Relaxed structures from a DFT study of BH2 adsorbed on Ni(111)

They can include metastable forms and reference structures, such as a clean host or a free molecule. Learned potentials proposed many of the starting structures, and made any amorphous part.

A slab (BH2Ni64, net moment 38.7 μB), relaxed in rev-vdW-DF2 with the first 32 atoms held:
67
Lattice="9.8909 0 0 -4.9455 8.5658 0 0 0 22.5" pbc="T T F"
Ni 0 0 6
Ni 2.473 0 6
Ni 4.946 0 6
Ni 7.418 0 6
Ni -1.236 2.141 6
Ni 1.236 2.141 6
Ni 3.709 2.141 6
Ni 6.182 2.141 6
Ni -2.473 4.283 6
Ni 0 4.283 6
Ni 2.473 4.283 6
Ni 4.946 4.283 6
Ni -3.709 6.424 6
Ni -1.236 6.424 6
Ni 1.236 6.424 6
Ni 3.709 6.424 6
Ni 0 1.428 8.019
Ni 2.473 1.428 8.019
Ni 4.946 1.428 8.019
Ni 7.418 1.428 8.019
Ni -1.236 3.569 8.019
Ni 1.236 3.569 8.019
Ni 3.709 3.569 8.019
Ni 6.182 3.569 8.019
Ni -2.473 5.71 8.019
Ni 0 5.71 8.019
Ni 2.473 5.71 8.019
Ni 4.946 5.71 8.019
Ni -3.709 7.852 8.019
Ni -1.236 7.852 8.019
Ni 1.236 7.852 8.019
Ni 3.709 7.852 8.019
Ni 1.242 0.712 10.034
Ni 3.721 0.713 10.037
Ni 6.187 0.713 10.033
Ni 8.654 0.712 10.036
Ni 0 2.852 10.032
Ni 2.482 2.852 10.031
Ni 4.956 2.851 10.042
Ni 7.416 2.85 10.044
Ni -1.231 4.995 10.031
Ni 1.242 4.995 10.029
Ni 3.714 4.995 10.031
Ni 6.187 4.995 10.031
Ni -2.465 7.139 10.031
Ni 0.01 7.138 10.027
Ni 2.475 7.138 10.026
Ni 4.949 7.139 10.03
Ni -1.207 2.143 12.031
Ni 1.242 2.141 12.028
Ni 3.692 2.146 12.029
Ni -2.457 4.306 12.025
Ni 0.008 4.285 12.028
Ni 2.476 4.285 12.028
Ni 4.941 4.307 12.025
Ni -3.702 6.433 12.029
Ni -1.227 6.43 12.028
Ni 1.243 6.413 12.021
Ni 3.714 6.43 12.028
Ni -4.939 8.564 12.032
Ni -2.464 8.565 12.033
Ni 6.188 2.178 12.098
Ni 0.003 8.55 12.079
Ni 2.486 8.551 12.074
B 6.194 0.79 13.465
H 6.177 2.139 13.671
H 6.208 0.307 14.567

A slab (BH2Ni64, net moment 38.8 μB), relaxed in rev-vdW-DF2 with the first 32 atoms held:
67
Lattice="9.8909 0 0 -4.9455 8.5658 0 0 0 22.5" pbc="T T F"
Ni 0 0 6
Ni 2.473 0 6
Ni 4.946 0 6
Ni 7.418 0 6
Ni -1.236 2.141 6
Ni 1.236 2.141 6
Ni 3.709 2.141 6
Ni 6.182 2.141 6
Ni -2.473 4.283 6
Ni 0 4.283 6
Ni 2.473 4.283 6
Ni 4.946 4.283 6
Ni -3.709 6.424 6
Ni -1.236 6.424 6
Ni 1.236 6.424 6
Ni 3.709 6.424 6
Ni 0 1.428 8.019
Ni 2.473 1.428 8.019
Ni 4.946 1.428 8.019
Ni 7.418 1.428 8.019
Ni -1.236 3.569 8.019
Ni 1.236 3.569 8.019
Ni 3.709 3.569 8.019
Ni 6.182 3.569 8.019
Ni -2.473 5.71 8.019
Ni 0 5.71 8.019
Ni 2.473 5.71 8.019
Ni 4.946 5.71 8.019
Ni -3.709 7.852 8.019
Ni -1.236 7.852 8.019
Ni 1.236 7.852 8.019
Ni 3.709 7.852 8.019
Ni 1.235 0.707 10.044
Ni 3.713 0.713 10.029
Ni 6.187 0.715 10.021
Ni 8.661 0.708 10.043
Ni 0.005 2.849 10.033
Ni 7.426 2.85 10.031
Ni 2.478 2.853 10.031
Ni 4.953 2.855 10.03
Ni -1.23 4.995 10.03
Ni 1.245 4.996 10.031
Ni 3.717 4.995 10.023
Ni 6.186 4.999 10.031
Ni -2.47 7.138 10.033
Ni 0.007 7.139 10.031
Ni 2.481 7.139 10.034
Ni 4.949 7.139 10.044
Ni 2.509 0.003 12.025
Ni 4.965 0.002 12.025
Ni 3.726 2.146 12.028
Ni 6.193 2.136 12.024
Ni -1.235 2.164 12.035
Ni 1.262 2.16 12.025
Ni -2.463 4.282 12.026
Ni 0.01 4.285 12.029
Ni 2.49 4.29 12.025
Ni 4.952 4.289 12.024
Ni -3.68 6.405 12.035
Ni -1.223 6.422 12.028
Ni 1.231 6.416 12.03
Ni 0.045 0.019 12.106
Ni 3.705 6.424 12.077
Ni 2.476 8.556 12.07
B 3.781 7.895 13.472
H -4.939 8.553 13.681
H 3.345 7.668 14.571

A slab (BH2Ni64, net moment 38.7 μB), relaxed in rev-vdW-DF2 with the first 32 atoms held:
67
Lattice="9.8909 0 0 -4.9455 8.5658 0 0 0 22.5" pbc="T T F"
Ni 0 0 6
Ni 2.473 0 6
Ni 4.946 0 6
Ni 7.418 0 6
Ni -1.236 2.141 6
Ni 1.236 2.141 6
Ni 3.709 2.141 6
Ni 6.182 2.141 6
Ni -2.473 4.283 6
Ni 0 4.283 6
Ni 2.473 4.283 6
Ni 4.946 4.283 6
Ni -3.709 6.424 6
Ni -1.236 6.424 6
Ni 1.236 6.424 6
Ni 3.709 6.424 6
Ni 0 1.428 8.019
Ni 2.473 1.428 8.019
Ni 4.946 1.428 8.019
Ni 7.418 1.428 8.019
Ni -1.236 3.569 8.019
Ni 1.236 3.569 8.019
Ni 3.709 3.569 8.019
Ni 6.182 3.569 8.019
Ni -2.473 5.71 8.019
Ni 0 5.71 8.019
Ni 2.473 5.71 8.019
Ni 4.946 5.71 8.019
Ni -3.709 7.852 8.019
Ni -1.236 7.852 8.019
Ni 1.236 7.852 8.019
Ni 3.709 7.852 8.019
Ni 1.241 0.712 10.03
Ni 3.715 0.714 10.033
Ni 6.181 0.719 10.031
Ni 8.654 0.714 10.029
Ni 2.484 2.847 10.048
Ni 0.001 2.853 10.03
Ni 4.946 2.855 10.042
Ni 7.414 2.853 10.031
Ni -1.232 4.992 10.025
Ni 1.246 4.991 10.027
Ni 3.721 4.991 10.048
Ni 6.185 4.992 10.033
Ni -2.465 7.134 10.023
Ni 0.006 7.137 10.025
Ni 2.476 7.139 10.03
Ni 4.95 7.135 10.03
Ni 7.419 0.004 12.031
Ni 9.886 0.003 12.029
Ni 1.213 2.134 12.027
Ni 8.651 2.139 12.031
Ni -2.438 4.287 12.016
Ni 0.008 4.281 12.025
Ni 2.46 4.29 12.025
Ni -3.693 6.448 12.021
Ni -1.228 6.42 12.023
Ni 1.242 6.419 12.025
Ni 3.704 6.448 12.027
Ni -2.485 8.541 12.021
Ni 0.014 8.534 12.016
Ni 3.662 2.084 12.098
Ni 6.198 2.132 12.088
Ni 4.972 4.352 12.098
B 4.862 2.904 13.364
H 3.998 2.147 13.882
H 5.085 4.033 13.878
